Relaxed surfaces of Y17N21Zr2 (P4/mmm)

Miller indices refer to the conventional cell with roughly a = 3.4 Å, c = 50.1 Å. A slab's termination, or an adsorbate's site, needn't be the most stable one. Unless it was free, the lattice is the bulk crystal's, which may come from another functional.

A (110) slab (105 N, 85 Y and 10 Zr atoms), relaxed in r2SCAN:
200
Lattice="4.8397 0 0 0 50.1212 0 0 0 24.9793" pbc="T T F"
Y 0 0 7.64
Y 2.42 2.436 7.641
Y 0 4.87 7.641
Y 2.42 7.309 7.645
Y 2.42 42.812 7.645
Y 0 45.251 7.641
Y 2.42 47.685 7.641
N 2.42 0 7.678
N 0 2.453 7.677
N 2.42 4.906 7.674
N 0 7.374 7.672
Y 0 9.732 7.658
N 2.42 9.823 7.686
Y 2.42 12.225 7.698
N 0 12.388 7.725
N 0 16.726 7.749
Y 2.42 16.922 7.723
N 2.42 19.341 7.736
Y 0 19.415 7.706
N 2.42 24.503 7.682
N 2.42 25.619 7.682
Y 0 30.706 7.706
N 2.42 30.78 7.736
Y 2.42 33.199 7.723
N 0 33.395 7.749
N 0 37.733 7.725
Y 2.42 37.896 7.698
N 2.42 40.298 7.686
Y 0 40.389 7.658
N 0 42.747 7.672
N 2.42 45.215 7.674
N 0 47.668 7.677
N 0 21.623 7.814
Y 2.42 21.777 7.787
Y 2.42 28.345 7.787
N 0 28.498 7.814
N 2.42 14.573 7.939
N 2.42 35.548 7.939
Zr 0 14.57 7.987
Zr 0 35.551 7.987
N 0 0 10.008
Y 2.42 0 10.035
Y 0 2.439 10.035
N 2.42 2.443 10.008
N 0 4.886 10.005
Y 2.42 4.877 10.036
Y 0 7.308 10.039
N 2.42 7.33 10.005
Y 2.42 9.738 10.045
N 0 9.769 10.01
N 2.42 21.756 10.046
N 2.42 28.365 10.046
N 0 40.353 10.01
Y 2.42 40.384 10.045
Y 0 42.813 10.039
N 2.42 42.791 10.005
N 0 45.236 10.005
Y 2.42 45.245 10.036
Y 0 47.683 10.035
N 2.42 47.678 10.008
Y 0 12.145 10.109
N 2.42 12.275 10.06
N 0 14.564 10.116
N 2.42 16.848 10.072
Y 0 17 10.123
N 0 19.35 10.069
Y 2.42 19.429 10.099
Y 0 21.938 10.08
N 0 24.5 10.127
N 0 25.621 10.127
Y 0 28.183 10.08
Y 2.42 30.692 10.099
N 0 30.771 10.069
Y 0 33.122 10.123
N 2.42 33.273 10.072
N 0 35.557 10.116
N 2.42 37.846 10.06
Y 0 37.976 10.109
Zr 2.42 14.558 10.159
Zr 2.42 35.564 10.159
Y 0 0 12.49
N 2.42 0 12.49
N 0 2.443 12.49
Y 2.42 2.438 12.49
Y 0 4.874 12.49
N 2.42 4.883 12.49
N 0 7.327 12.49
Y 2.42 7.307 12.49
Y 0 9.717 12.49
N 2.42 9.759 12.49
Y 2.42 12.166 12.49
N 0 12.273 12.49
Zr 0 14.559 12.49
N 2.42 14.572 12.49
N 0 16.809 12.49
Y 2.42 16.967 12.49
N 2.42 19.381 12.49
Y 0 19.486 12.49
N 0 21.755 12.49
Y 2.42 21.954 12.49
N 2.42 24.498 12.49
N 2.42 25.623 12.49
Y 2.42 28.167 12.49
N 0 28.367 12.49
Y 0 30.635 12.49
N 2.42 30.74 12.49
Y 2.42 33.154 12.49
N 0 33.312 12.49
N 2.42 35.549 12.49
Zr 0 35.562 12.49
N 0 37.848 12.49
Y 2.42 37.956 12.49
Y 0 40.404 12.49
N 2.42 40.363 12.49
N 0 42.794 12.49
Y 2.42 42.814 12.49
Y 0 45.247 12.49
N 2.42 45.238 12.49
N 0 47.678 12.49
Y 2.42 47.683 12.49
Zr 2.42 14.558 14.82
Zr 2.42 35.564 14.82
Y 2.42 0 14.944
Y 0 2.439 14.944
Y 2.42 4.877 14.944
Y 0 7.308 14.94
Y 2.42 9.738 14.935
Y 0 12.145 14.871
N 2.42 12.275 14.92
N 0 14.564 14.864
N 2.42 16.848 14.907
Y 0 17 14.857
N 0 19.35 14.91
Y 2.42 19.429 14.88
N 2.42 21.756 14.934
Y 0 21.938 14.9
N 0 24.5 14.853
N 0 25.621 14.853
Y 0 28.183 14.9
N 2.42 28.365 14.934
Y 2.42 30.692 14.88
N 0 30.771 14.91
Y 0 33.122 14.857
N 2.42 33.273 14.907
N 0 35.557 14.864
N 2.42 37.846 14.92
Y 0 37.976 14.871
Y 2.42 40.384 14.935
Y 0 42.813 14.94
Y 2.42 45.245 14.944
Y 0 47.683 14.944
N 0 0 14.971
N 2.42 2.443 14.972
N 0 4.886 14.974
N 2.42 7.33 14.974
N 0 9.769 14.969
N 0 40.353 14.969
N 2.42 42.791 14.974
N 0 45.236 14.974
N 2.42 47.678 14.972
Zr 0 14.57 16.993
N 2.42 14.573 17.041
N 2.42 35.548 17.041
Zr 0 35.551 16.993
N 0 16.726 17.231
N 2.42 19.341 17.243
N 0 21.623 17.166
Y 2.42 21.777 17.192
Y 2.42 28.345 17.192
N 0 28.498 17.166
N 2.42 30.78 17.243
N 0 33.395 17.231
Y 0 0 17.339
N 2.42 0 17.302
Y 2.42 2.436 17.339
N 0 2.453 17.302
Y 0 4.87 17.339
N 2.42 4.906 17.305
Y 2.42 7.309 17.334
N 0 7.374 17.308
Y 0 9.732 17.322
N 2.42 9.823 17.293
Y 2.42 12.225 17.281
N 0 12.388 17.254
Y 2.42 16.922 17.256
Y 0 19.415 17.273
N 2.42 24.503 17.297
N 2.42 25.619 17.297
Y 0 30.706 17.273
Y 2.42 33.199 17.256
N 0 37.733 17.254
Y 2.42 37.896 17.281
N 2.42 40.298 17.293
Y 0 40.389 17.322
N 0 42.747 17.308
Y 2.42 42.812 17.334
N 2.42 45.215 17.305
Y 0 45.251 17.339
N 0 47.668 17.302
Y 2.42 47.685 17.339

A (112) slab (105 N, 85 Y and 10 Zr atoms), relaxed in r2SCAN:
200
Lattice="4.8397 0 0 0 50.3543 0 0 0 29.1603" pbc="T T F"
Y 0 28.194 7.704
N 2.42 28.252 7.742
N 0 30.49 7.931
Y 2.42 30.475 7.906
Y 0 32.902 8.19
N 2.42 33.054 8.225
N 0 35.186 8.638
N 2.42 37.376 8.647
Y 0 37.535 8.639
Zr 2.42 35.188 8.693
Y 2.42 39.998 8.841
N 0 39.916 8.861
N 2.42 42.342 9.084
Y 0 42.401 9.062
N 0 44.788 9.321
Y 2.42 44.821 9.29
Y 0 47.238 9.52
N 2.42 47.221 9.556
N 2.42 23.982 9.804
N 0 49.657 9.788
Y 2.42 49.659 9.75
N 2.42 25.081 9.896
N 0 27.868 9.942
Y 0 1.727 9.981
N 2.42 1.741 10.019
Y 2.42 27.732 9.979
Y 2.42 4.148 10.213
N 0 4.181 10.25
Y 0 30.175 10.305
N 2.42 30.221 10.255
Y 0 6.575 10.451
N 2.42 6.638 10.484
N 0 32.696 10.527
Y 2.42 32.566 10.578
Y 2.42 8.988 10.698
N 0 9.077 10.736
N 2.42 34.968 10.812
Zr 0 34.973 10.858
Y 0 11.469 10.985
N 2.42 11.628 11.028
N 0 37.252 10.985
Y 2.42 37.364 11.05
N 2.42 39.736 11.181
Y 0 39.757 11.219
N 0 42.154 11.413
Y 2.42 42.17 11.447
N 0 13.784 11.462
Zr 2.42 13.777 11.508
N 2.42 15.945 11.495
Y 0 16.15 11.491
N 2.42 44.58 11.645
Y 2.42 18.642 11.739
Y 0 44.585 11.675
N 0 18.554 11.761
N 0 47.005 11.879
Y 2.42 47.007 11.905
N 2.42 20.816 12.098
Y 0 21.002 12.073
N 0 23.652 12.139
Y 0 49.43 12.135
N 2.42 49.432 12.109
N 0 24.772 12.231
N 0 1.506 12.339
Y 2.42 1.499 12.366
Y 0 27.384 12.393
N 2.42 27.575 12.389
Y 0 3.923 12.597
N 2.42 3.935 12.568
Y 2.42 29.837 12.671
N 0 29.923 12.665
Y 2.42 6.341 12.833
N 0 6.366 12.801
Y 0 32.339 12.933
N 2.42 32.478 12.942
N 2.42 8.791 13.042
Y 0 8.758 13.073
N 0 34.715 13.172
Zr 2.42 34.728 13.173
N 0 11.281 13.338
Y 2.42 11.148 13.374
N 2.42 37.002 13.406
Y 0 37.104 13.415
N 2.42 13.552 13.626
Zr 0 13.54 13.667
N 0 39.496 13.652
Y 2.42 39.534 13.656
N 0 15.832 13.819
Y 2.42 15.974 13.881
Y 0 41.93 13.888
N 2.42 41.911 13.886
N 2.42 18.32 14.086
Y 0 18.4 14.112
N 0 44.339 14.119
Y 2.42 44.349 14.12
N 0 20.72 14.333
Y 2.42 20.901 14.369
Y 0 46.769 14.35
N 2.42 46.764 14.35
N 2.42 23.454 14.553
N 2.42 24.574 14.607
N 0 49.191 14.58
Y 2.42 49.191 14.58
Y 0 1.26 14.81
N 2.42 1.265 14.81
Y 2.42 27.128 14.792
N 0 27.309 14.827
N 0 3.689 15.041
Y 2.42 3.68 15.041
Y 0 29.629 15.049
N 2.42 29.708 15.074
Y 0 6.098 15.273
N 2.42 6.118 15.274
Y 2.42 32.054 15.279
N 0 32.197 15.342
N 0 8.533 15.508
Y 2.42 8.494 15.505
Zr 0 34.489 15.493
N 2.42 34.477 15.535
Y 0 10.925 15.745
N 2.42 11.027 15.754
N 0 36.748 15.822
Y 2.42 36.881 15.786
N 0 13.314 15.988
Zr 2.42 13.3 15.987
N 2.42 39.238 16.118
Y 0 39.271 16.087
N 2.42 15.551 16.219
Y 0 15.69 16.227
Y 2.42 41.688 16.327
N 0 41.663 16.359
N 0 18.105 16.496
Y 2.42 18.192 16.49
Y 0 44.105 16.563
N 2.42 44.094 16.592
N 2.42 20.454 16.771
Y 0 20.644 16.767
N 0 46.523 16.821
Y 2.42 46.529 16.795
N 0 23.257 16.929
N 0 24.377 17.021
Y 0 48.953 17.025
Y 0 27.027 17.087
N 2.42 27.213 17.062
N 2.42 48.951 17.051
N 0 1.023 17.281
Y 2.42 1.022 17.255
Y 2.42 29.387 17.421
N 0 29.475 17.399
Y 0 3.443 17.485
N 2.42 3.449 17.515
N 0 5.874 17.748
Y 2.42 5.858 17.713
Y 0 31.879 17.67
N 2.42 32.084 17.665
N 0 34.245 17.699
Zr 2.42 34.252 17.652
Y 0 8.271 17.941
N 2.42 8.292 17.979
Y 2.42 10.665 18.111
N 2.42 36.4 18.132
N 0 10.776 18.175
Y 0 36.56 18.176
Zr 0 13.056 18.302
N 2.42 13.06 18.348
N 0 38.952 18.424
Y 2.42 39.041 18.462
N 0 15.332 18.633
Y 2.42 15.462 18.583
N 2.42 41.391 18.676
Y 0 41.453 18.71
N 2.42 17.808 18.905
Y 0 17.853 18.856
N 0 43.847 18.911
Y 2.42 43.88 18.948
N 2.42 46.287 19.141
N 0 20.161 19.219
Y 2.42 20.296 19.182
Y 0 46.302 19.179
N 2.42 22.947 19.264
N 2.42 24.047 19.356
N 0 48.725 19.372
Y 2.42 48.724 19.41
Y 0 0.79 19.64
N 2.42 0.807 19.604
N 0 3.24 19.839
Y 2.42 3.208 19.871
Y 0 5.628 20.099
N 2.42 5.687 20.076
Y 2.42 8.031 20.319
N 0 8.112 20.3
Y 0 10.494 20.522
N 2.42 10.652 20.513
N 0 12.843 20.523
Zr 2.42 12.84 20.467
N 2.42 14.975 20.935
Y 0 15.127 20.971
N 0 17.539 21.229
Y 2.42 17.553 21.254
N 2.42 19.777 21.418
Y 0 19.834 21.457

A (111) slab (105 N, 85 Y and 10 Zr atoms), relaxed in r2SCAN with the first 74 atoms held:
200
Lattice="4.8397 0 0 2.4198 50.1796 0 0 0 27.2637" pbc="T T F"
Y 4.84 6.997 11.482
N 2.42 7.052 11.485
Y 2.42 9.436 11.6
N 4.84 9.515 11.603
Y 4.84 11.91 11.719
N 2.42 12.056 11.726
Zr 2.42 14.287 11.834
N 4.84 14.288 11.834
N 2.42 16.498 11.941
Y 4.84 16.673 11.949
N 4.84 19.055 12.064
Y 2.42 19.16 12.069
N 2.42 21.439 12.179
Y 4.84 21.608 12.187
N 4.84 24.123 12.309
N 4.84 25.24 12.363
Y 4.84 27.755 12.484
N 2.42 27.924 12.492
Y 2.42 30.202 12.602
N 4.84 30.308 12.607
Y 4.84 32.69 12.722
N 2.42 32.865 12.731
Zr 2.42 35.076 12.837
N 4.84 35.075 12.837
N 2.42 37.307 12.945
Y 4.84 37.453 12.952
N 4.84 39.847 13.068
Y 2.42 39.926 13.072
N 2.42 42.311 13.187
Y 4.84 42.366 13.189
Y 2.42 44.814 13.308
N 4.84 44.782 13.306
N 2.42 47.248 13.425
Y 4.84 47.263 13.426
Y 2.42 49.713 13.544
N 4.84 49.713 13.544
Y 2.42 1.983 13.662
N 4.84 1.998 13.663
Y 4.84 4.432 13.781
N 2.42 4.464 13.782
Y 2.42 6.88 13.899
N 4.84 6.935 13.902
Y 4.84 9.32 14.017
N 2.42 9.399 14.02
Y 2.42 11.793 14.136
N 4.84 11.939 14.143
N 2.42 14.171 14.251
Zr 4.84 14.17 14.251
N 4.84 16.381 14.358
Y 2.42 16.556 14.366
N 2.42 18.938 14.481
Y 4.84 19.044 14.486
N 4.84 21.322 14.596
Y 2.42 21.491 14.604
N 2.42 24.006 14.726
N 2.42 25.123 14.78
Y 2.42 27.638 14.901
N 4.84 27.807 14.909
Y 4.84 30.086 15.019
N 2.42 30.191 15.024
Y 2.42 32.573 15.139
N 4.84 32.748 15.148
N 2.42 34.958 15.254
Zr 4.84 34.959 15.255
N 4.84 37.19 15.362
Y 2.42 37.337 15.369
N 2.42 39.731 15.485
Y 4.84 39.81 15.489
Y 2.42 42.249 15.606
N 4.84 42.194 15.604
N 2.42 44.666 15.723
Y 4.84 44.697 15.725
Y 2.42 47.146 15.843
N 4.84 47.131 15.842
N 2.42 28.324 7.796
Y 4.84 28.26 7.762
Y 2.42 30.55 7.829
N 4.84 30.576 7.85
Y 4.84 33.009 7.958
N 2.42 33.166 7.994
N 2.42 37.51 8.193
Y 4.84 37.677 8.169
Zr 2.42 35.326 8.342
N 4.84 35.32 8.28
N 4.84 40.079 8.276
Y 2.42 40.176 8.252
N 2.42 42.536 8.381
Y 4.84 42.605 8.359
N 4.84 45.017 8.501
Y 2.42 45.054 8.472
N 2.42 47.486 8.623
Y 4.84 47.5 8.59
Y 2.42 49.95 8.711
N 4.84 49.957 8.746
Y 2.42 2.22 8.834
N 4.84 2.246 8.868
N 2.42 4.719 8.996
Y 4.84 4.669 8.961
Y 2.42 7.119 9.096
N 4.84 7.193 9.127
Y 4.84 9.546 9.226
N 2.42 9.641 9.251
Y 2.42 12.039 9.335
N 4.84 12.202 9.369
N 2.42 14.386 9.631
N 4.84 16.552 9.583
Y 2.42 16.748 9.564
Zr 4.84 14.382 9.689
N 2.42 19.144 9.719
Y 4.84 19.229 9.691
N 4.84 21.422 9.905
Y 2.42 21.597 9.899
N 2.42 24.179 10.008
N 4.84 28.077 10.012
N 2.42 25.298 10.06
Y 2.42 27.896 10.059
Y 4.84 30.391 10.228
N 2.42 30.45 10.185
N 4.84 32.937 10.306
Y 2.42 32.8 10.356
N 2.42 35.211 10.479
Zr 4.84 35.217 10.501
N 4.84 37.502 10.524
Y 2.42 37.626 10.579
N 2.42 40.013 10.594
Y 4.84 40.042 10.634
Y 2.42 42.484 10.746
N 4.84 42.464 10.708
N 2.42 44.922 10.824
Y 4.84 44.929 10.858
N 4.84 47.379 10.944
Y 2.42 47.38 10.976
N 2.42 49.836 11.071
Y 4.84 49.831 11.097
N 2.42 2.116 11.192
Y 4.84 2.104 11.219
Y 2.42 4.554 11.347
N 4.84 4.575 11.315
N 2.42 49.59 16.009
Y 4.84 49.597 15.979
N 2.42 1.867 16.133
Y 4.84 1.868 16.106
Y 2.42 4.319 16.226
N 4.84 4.324 16.256
Y 4.84 6.762 16.341
N 2.42 6.781 16.38
Y 2.42 9.202 16.453
N 4.84 9.233 16.494
Y 4.84 11.618 16.51
N 2.42 11.746 16.562
Zr 2.42 14.032 16.59
N 4.84 14.035 16.61
Y 4.84 16.454 16.736
N 2.42 16.303 16.777
N 4.84 18.795 16.899
Y 2.42 18.867 16.872
Y 4.84 21.372 17.022
N 2.42 21.185 17.056
N 4.84 23.948 17.113
N 4.84 25.069 17.179
Y 4.84 27.64 17.199
N 2.42 27.827 17.175
Y 2.42 30.014 17.399
N 4.84 30.105 17.37
Zr 2.42 34.864 17.4
Y 4.84 32.497 17.525
N 2.42 32.697 17.505
N 4.84 34.862 17.457
N 2.42 37.049 17.72
Y 4.84 37.208 17.753
N 4.84 39.611 17.837
Y 2.42 39.701 17.861
N 2.42 42.063 17.958
Y 4.84 42.131 17.987
N 4.84 44.538 18.074
Y 2.42 44.582 18.107
N 2.42 46.996 18.195
Y 4.84 47.026 18.23
N 4.84 49.461 18.329
Y 2.42 49.473 18.364
Y 2.42 1.744 18.49
N 4.84 1.756 18.458
N 2.42 4.222 18.583
Y 4.84 4.19 18.612
Y 2.42 6.64 18.728
N 4.84 6.705 18.706
Zr 4.84 13.922 18.747
Y 4.84 9.069 18.836
N 2.42 9.164 18.811
N 2.42 13.922 18.805
Y 2.42 11.569 18.92
N 4.84 11.731 18.894
N 4.84 16.067 19.092
Y 2.42 16.248 19.134
N 2.42 18.652 19.231
Y 4.84 18.719 19.264
N 4.84 20.929 19.276
Y 2.42 21.051 19.311
N 2.42 23.685 19.579
N 2.42 24.784 19.679

A (113) slab (105 N, 85 Y and 10 Zr atoms), relaxed in r2SCAN with the first 126 atoms held:
200
Lattice="4.8397 0 0 2.4198 50.6442 0 0 0 31.1818" pbc="T T F"
Y 2.42 5.892 11.856
N 4.84 5.946 11.863
N 4.84 23.207 11.918
N 4.84 24.315 12.079
Y 2.42 41.631 12.142
N 4.84 41.576 12.134
Y 4.84 8.309 12.206
N 2.42 8.388 12.217
Y 4.84 26.806 12.44
N 2.42 26.974 12.464
N 2.42 44.025 12.488
Y 4.84 44.056 12.493
Y 2.42 10.76 12.561
N 4.84 10.905 12.582
Y 2.42 29.232 12.791
N 4.84 29.336 12.806
Y 2.42 46.482 12.844
N 4.84 46.468 12.842
N 2.42 13.116 12.902
Zr 4.84 13.115 12.902
Y 4.84 31.696 13.148
N 4.84 15.306 13.219
Y 2.42 15.48 13.244
N 2.42 31.87 13.173
N 2.42 48.91 13.196
Y 4.84 48.91 13.196
N 2.42 0.708 13.55
Y 4.84 0.693 13.548
Zr 2.42 34.06 13.49
N 4.84 34.059 13.49
N 2.42 17.839 13.586
Y 4.84 17.944 13.601
N 2.42 36.271 13.81
Y 4.84 36.416 13.832
Y 2.42 3.12 13.899
N 4.84 3.151 13.904
N 4.84 20.201 13.928
Y 2.42 20.369 13.952
N 4.84 38.788 14.175
Y 2.42 38.866 14.186
Y 4.84 5.545 14.25
N 2.42 5.6 14.258
N 2.42 22.861 14.313
N 2.42 23.968 14.474
N 2.42 41.229 14.529
Y 4.84 41.284 14.537
Y 2.42 7.962 14.601
N 4.84 8.041 14.612
Y 2.42 26.46 14.835
N 4.84 26.627 14.859
Y 2.42 43.709 14.888
N 4.84 43.678 14.883
Y 4.84 10.413 14.955
N 2.42 10.558 14.976
Y 4.84 28.885 15.186
N 2.42 28.989 15.201
N 2.42 46.121 15.237
Y 4.84 46.136 15.239
Zr 2.42 12.768 15.297
N 4.84 12.77 15.297
Y 2.42 31.349 15.543
N 2.42 14.959 15.614
Y 4.84 15.133 15.639
N 4.84 31.523 15.568
Y 2.42 48.563 15.591
N 4.84 48.563 15.591
Y 2.42 0.346 15.942
N 4.84 0.361 15.945
N 2.42 33.712 15.885
Zr 4.84 33.713 15.885
N 4.84 17.493 15.981
Y 2.42 17.597 15.996
N 4.84 35.924 16.205
Y 2.42 36.069 16.226
N 2.42 2.804 16.298
Y 4.84 2.773 16.294
N 2.42 19.854 16.323
Y 4.84 20.022 16.347
Y 2.42 5.198 16.645
N 2.42 38.441 16.57
Y 4.84 38.519 16.581
N 4.84 5.253 16.653
N 4.84 22.514 16.708
N 4.84 23.621 16.869
Y 2.42 40.937 16.931
N 4.84 40.882 16.923
Y 4.84 7.616 16.995
N 2.42 7.694 17.007
Y 4.84 26.113 17.229
N 2.42 26.28 17.254
N 2.42 43.331 17.278
Y 4.84 43.362 17.283
Y 2.42 10.066 17.35
N 4.84 10.211 17.371
Y 2.42 28.538 17.581
N 4.84 28.642 17.596
Y 2.42 45.789 17.634
N 4.84 45.774 17.632
N 2.42 12.423 17.692
Zr 4.84 12.422 17.691
Y 4.84 31.002 17.938
N 4.84 14.612 18.009
Y 2.42 14.786 18.034
N 2.42 31.176 17.963
N 2.42 48.216 17.986
Y 4.84 48.216 17.986
Y 0 -0.001 18.337
N 2.42 0.014 18.339
Zr 2.42 33.367 18.28
N 4.84 33.365 18.28
N 2.42 17.146 18.376
Y 4.84 17.25 18.391
N 2.42 35.577 18.6
Y 4.84 35.722 18.621
Y 2.42 2.426 18.689
N 4.84 2.457 18.693
N 4.84 19.508 18.718
Y 2.42 19.675 18.742
N 2.42 4.906 19.048
Y 4.84 4.851 19.04
N 4.84 38.094 18.965
Y 2.42 38.173 18.976
N 2.42 22.167 19.103
N 2.42 23.274 19.263
N 2.42 40.535 19.318
Y 4.84 40.59 19.326
N 2.42 27.836 7.822
Y 4.84 27.78 7.778
Y 2.42 30.055 8.062
N 4.84 30.065 8.09
Y 4.84 32.48 8.435
N 2.42 32.621 8.485
Zr 2.42 34.743 9.04
N 4.84 34.745 8.971
N 2.42 36.935 9.103
Y 4.84 37.096 9.094
N 4.84 39.489 9.437
Y 2.42 39.572 9.426
N 2.42 23.512 9.743
N 2.42 24.612 9.807
N 2.42 41.921 9.794
Y 4.84 41.971 9.781
Y 2.42 27.241 10.035
N 4.84 27.366 10.006
Y 2.42 44.397 10.131
N 4.84 44.366 10.16
N 2.42 29.703 10.403
Y 4.84 29.665 10.445
N 2.42 46.806 10.514
Y 4.84 46.823 10.483
Y 2.42 32.04 10.804
N 4.84 32.168 10.764
Y 2.42 49.252 10.834
N 4.84 49.248 10.869
Y 2.42 1.036 11.187
N 4.84 1.046 11.221
N 2.42 34.421 11.159
Zr 4.84 34.424 11.175
N 4.84 36.695 11.421
Y 4.84 3.462 11.532
Y 2.42 36.81 11.488
N 2.42 3.49 11.57
N 2.42 39.181 11.735
Y 4.84 39.205 11.783
Y 2.42 7.279 19.399
N 4.84 7.3 19.447
Y 2.42 43.02 19.65
N 4.84 42.992 19.612
Y 4.84 9.675 19.694
N 2.42 9.784 19.761
Zr 2.42 12.057 20.006
N 4.84 12.063 20.023
N 2.42 45.436 19.961
Y 4.84 45.446 19.995
Y 2.42 47.874 20.347
N 4.84 47.878 20.313
N 2.42 14.326 20.421
Y 4.84 14.435 20.378
Y 2.42 16.801 20.739
N 2.42 50.321 20.667
Y 4.84 50.303 20.699
N 4.84 16.801 20.789
N 2.42 2.116 21.022
Y 4.84 2.085 21.051
Y 4.84 19.182 21.142
N 2.42 19.118 21.178
Y 2.42 4.512 21.4
N 4.84 4.561 21.387
N 2.42 6.992 21.745
Y 4.84 6.91 21.755
Y 2.42 9.387 22.088
N 4.84 9.547 22.08
Zr 4.84 11.738 22.142
N 2.42 11.736 22.213
N 4.84 13.868 22.699
Y 2.42 13.998 22.748
N 2.42 16.416 23.1
Y 4.84 16.415 23.135
N 4.84 18.642 23.36
Y 2.42 18.696 23.406

A (113) slab (105 N, 85 Y and 10 Zr atoms), relaxed in r2SCAN with the first 130 atoms held:
200
Lattice="4.8397 0 0 2.4198 50.6442 0 0 0 31.7031" pbc="T T F"
Y 2.42 5.892 11.856
N 4.84 5.946 11.863
Y 2.42 41.631 12.142
N 4.84 41.576 12.134
Y 4.84 8.309 12.206
N 2.42 8.388 12.217
Y 4.84 26.806 12.44
N 2.42 26.974 12.464
N 2.42 44.025 12.488
Y 4.84 44.056 12.493
Y 2.42 10.76 12.561
N 4.84 10.905 12.582
Y 2.42 29.232 12.791
N 4.84 29.336 12.806
Y 2.42 46.482 12.844
N 4.84 46.468 12.842
N 2.42 13.116 12.902
Zr 4.84 13.115 12.902
Y 4.84 31.696 13.148
N 4.84 15.306 13.219
Y 2.42 15.48 13.244
N 2.42 31.87 13.173
N 2.42 48.91 13.196
Y 4.84 48.91 13.196
N 2.42 0.708 13.55
Y 4.84 0.693 13.548
Zr 2.42 34.06 13.49
N 4.84 34.059 13.49
N 2.42 17.839 13.586
Y 4.84 17.944 13.601
N 2.42 36.271 13.81
Y 4.84 36.416 13.832
Y 2.42 3.12 13.899
N 4.84 3.151 13.904
N 4.84 20.201 13.928
Y 2.42 20.369 13.952
N 4.84 38.788 14.175
Y 2.42 38.866 14.186
Y 4.84 5.545 14.25
N 2.42 5.6 14.258
N 2.42 22.861 14.313
N 2.42 23.968 14.474
N 2.42 41.229 14.529
Y 4.84 41.284 14.537
Y 2.42 7.962 14.601
N 4.84 8.041 14.612
Y 2.42 26.46 14.835
N 4.84 26.627 14.859
Y 2.42 43.709 14.888
N 4.84 43.678 14.883
Y 4.84 10.413 14.955
N 2.42 10.558 14.976
Y 4.84 28.885 15.186
N 2.42 28.989 15.201
N 2.42 46.121 15.237
Y 4.84 46.136 15.239
Zr 2.42 12.768 15.297
N 4.84 12.77 15.297
Y 2.42 31.349 15.543
N 2.42 14.959 15.614
Y 4.84 15.133 15.639
N 4.84 31.523 15.568
Y 2.42 48.563 15.591
N 4.84 48.563 15.591
Y 2.42 0.346 15.942
N 4.84 0.361 15.945
N 2.42 33.712 15.885
Zr 4.84 33.713 15.885
N 4.84 17.493 15.981
Y 2.42 17.597 15.996
N 4.84 35.924 16.205
Y 2.42 36.069 16.226
N 2.42 2.804 16.298
Y 4.84 2.773 16.294
N 2.42 19.854 16.323
Y 4.84 20.022 16.347
Y 2.42 5.198 16.645
N 2.42 38.441 16.57
Y 4.84 38.519 16.581
N 4.84 5.253 16.653
N 4.84 22.514 16.708
N 4.84 23.621 16.869
Y 2.42 40.937 16.931
N 4.84 40.882 16.923
Y 4.84 7.616 16.995
N 2.42 7.694 17.007
Y 4.84 26.113 17.229
N 2.42 26.28 17.254
N 2.42 43.331 17.278
Y 4.84 43.362 17.283
Y 2.42 10.066 17.35
N 4.84 10.211 17.371
Y 2.42 28.538 17.581
N 4.84 28.642 17.596
Y 2.42 45.789 17.634
N 4.84 45.774 17.632
N 2.42 12.423 17.692
Zr 4.84 12.422 17.691
Y 4.84 31.002 17.938
N 4.84 14.612 18.009
Y 2.42 14.786 18.034
N 2.42 31.176 17.963
N 2.42 48.216 17.986
Y 4.84 48.216 17.986
Y 0 -0.001 18.337
N 2.42 0.014 18.339
Zr 2.42 33.367 18.28
N 4.84 33.365 18.28
N 2.42 17.146 18.376
Y 4.84 17.25 18.391
N 2.42 35.577 18.6
Y 4.84 35.722 18.621
Y 2.42 2.426 18.689
N 4.84 2.457 18.693
N 4.84 19.508 18.718
Y 2.42 19.675 18.742
N 2.42 4.906 19.048
Y 4.84 4.851 19.04
N 4.84 38.094 18.965
Y 2.42 38.173 18.976
N 2.42 22.167 19.103
N 2.42 23.274 19.263
N 2.42 40.535 19.318
Y 4.84 40.59 19.326
Y 2.42 7.269 19.39
N 4.84 7.347 19.402
Y 4.84 9.719 19.745
Y 2.42 43.015 19.678
N 4.84 42.984 19.673
N 2.42 9.864 19.766
N 2.42 27.829 7.824
Y 4.84 27.779 7.781
Y 2.42 30.065 8.048
N 4.84 30.048 8.082
Y 4.84 32.483 8.434
N 2.42 32.603 8.479
Zr 2.42 34.741 9.039
N 4.84 34.741 8.966
N 2.42 36.929 9.1
Y 4.84 37.092 9.094
N 4.84 39.487 9.435
Y 2.42 39.571 9.427
N 2.42 41.918 9.794
Y 4.84 41.97 9.781
Y 2.42 27.309 10.039
N 4.84 27.336 10.03
Y 2.42 44.397 10.131
N 4.84 44.364 10.159
N 2.42 29.672 10.391
Y 4.84 29.689 10.44
N 2.42 46.804 10.514
Y 4.84 46.824 10.483
Y 2.42 32.05 10.805
N 4.84 32.143 10.76
Y 2.42 49.252 10.835
N 4.84 49.246 10.868
Y 2.42 1.036 11.187
N 4.84 1.046 11.22
N 2.42 34.418 11.159
Zr 4.84 34.424 11.176
N 4.84 36.697 11.419
Y 4.84 3.462 11.533
Y 2.42 36.803 11.487
N 2.42 3.49 11.57
N 2.42 39.181 11.734
Y 4.84 39.201 11.782
Zr 2.42 12.082 20.021
N 4.84 12.087 20.04
N 2.42 45.44 19.964
Y 4.84 45.444 20.002
Y 2.42 47.873 20.347
N 4.84 47.884 20.316
N 2.42 14.332 20.419
Y 4.84 14.466 20.384
Y 2.42 16.837 20.75
N 2.42 50.33 20.67
Y 4.84 50.302 20.698
N 4.84 16.793 20.778
N 2.42 2.129 21.025
Y 4.84 2.084 21.049
Y 4.84 19.264 21.137
N 2.42 19.143 21.156
Y 2.42 4.516 21.4
N 4.84 4.585 21.384
N 4.84 21.851 21.514
Y 4.84 6.928 21.741
N 2.42 7.016 21.731
N 4.84 22.941 21.681
Y 2.42 9.413 22.101
N 4.84 9.567 22.094
N 2.42 11.76 22.231
Zr 4.84 11.777 22.168
N 4.84 13.877 22.704
Y 2.42 14.039 22.762
N 2.42 16.42 23.09
Y 4.84 16.466 23.129
N 4.84 18.672 23.346
Y 2.42 18.775 23.397
N 2.42 21.323 24.093
N 2.42 22.411 24.265
